Relaxed crystal structures

Be4WN4 (P63/mmc), relaxed in r2SCAN:
{"group": "P6_3/mmc", "cell": {"a": 2.88, "c": 19.892}, "sites": [["W", "2c", "1/3", "2/3", 0.25], ["N", "4e", 0, 0, 0.187], ["Be", "4e", 0, 0, 0.1111], ["N", "4f", "2/3", "1/3", 0.0572], ["Be", "4f", "1/3", "2/3", 0.0342]]}

BeWN2 (P-6m2), relaxed in r2SCAN:
{"group": "P-6m2", "cell": {"a": 2.933, "c": 5.511}, "sites": [["Be", "1a", 0, 0, 0], ["W", "1d", "1/3", "2/3", 0.5], ["N", "2g", 0, 0, 0.275]]}

Be3WN4 (P-43m), relaxed in r2SCAN:
{"group": "P-43m", "cell": {"a": 4.15}, "sites": [["W", "1a", 0, 0, 0], ["Be", "3c", 0, 0.5, 0.5], ["N", "4e", 0.2584, 0.2584, 0.2584]]}

LiWSiN3 (P63mc), relaxed in r2SCAN:
{"group": "P6_3mc", "cell": {"a": 2.897, "c": 16.055}, "sites": [["W", "2b", "1/3", "2/3", 0], ["N", "2a", 0, 0, 0.0791], ["N", "2a", 0, 0, 0.4207], ["Si", "2a", 0, 0, 0.184], ["N", "2b", "2/3", "1/3", 0.221], ["Li", "2b", "1/3", "2/3", 0.3561]]}

Be3WN4 (Pmn21), relaxed in r2SCAN:
{"group": "Pmn2_1", "cell": {"a": 5.928, "b": 5.119, "c": 4.692}, "sites": [["W", "2a", 0, 0.8352, 0], ["Be", "2a", 0, 0.1847, 0.5068], ["Be", "4b", 0.248, 0.3398, 1.0055], ["N", "2a", 0, 0.836, 0.396], ["N", "2a", 0, 0.1824, 0.881], ["N", "4b", 0.259, 0.6603, 0.8802]]}

LiAlW2N4 (P-3m1), relaxed in r2SCAN:
{"group": "P-3m1", "cell": {"a": 2.865, "c": 10.43}, "sites": [["Al", "1a", 0, 0, 0], ["Li", "1b", 0, 0, 0.5], ["W", "2d", "2/3", "1/3", 0.2465], ["N", "2d", "1/3", "2/3", 0.1088], ["N", "2d", "1/3", "2/3", 0.3645]]}

Be3WN4 (P63mc), relaxed in r2SCAN:
{"group": "P6_3mc", "cell": {"a": 5.934, "c": 4.677}, "sites": [["W", "2b", "1/3", "2/3", 0], ["Be", "6c", 0.8414, 0.1586, 0.0066], ["N", "2b", "1/3", "2/3", 0.3957], ["N", "6c", 0.8398, 0.1602, 0.3805]]}

Be3WN4 (I-42m), relaxed in r2SCAN:
{"group": "I-42m", "cell": {"a": 4.156, "c": 8.267}, "sites": [["W", "2a", 0, 0, 0], ["Be", "2b", 0, 0, 0.5], ["Be", "4d", 0, 0.5, 0.25], ["N", "8i", 0.2587, 0.2587, 0.1292]]}

Zn3WN4 (P63mc), relaxed in r2SCAN:
{"group": "P6_3mc", "cell": {"a": 6.508, "c": 5.307}, "sites": [["W", "2b", "1/3", "2/3", 0], ["Zn", "6c", 0.8338, 0.1662, 0.0016], ["N", "2b", "1/3", "2/3", 0.3485], ["N", "6c", 0.8246, 0.1754, 0.3851]]}

Zn3WN4 (I-42m), relaxed in r2SCAN:
{"group": "I-42m", "cell": {"a": 4.615, "c": 9.115}, "sites": [["W", "2a", 0, 0, 0], ["Zn", "2b", 0, 0, 0.5], ["Zn", "4d", 0, 0.5, 0.25], ["N", "8i", 0.2341, 0.2341, 0.1187]]}
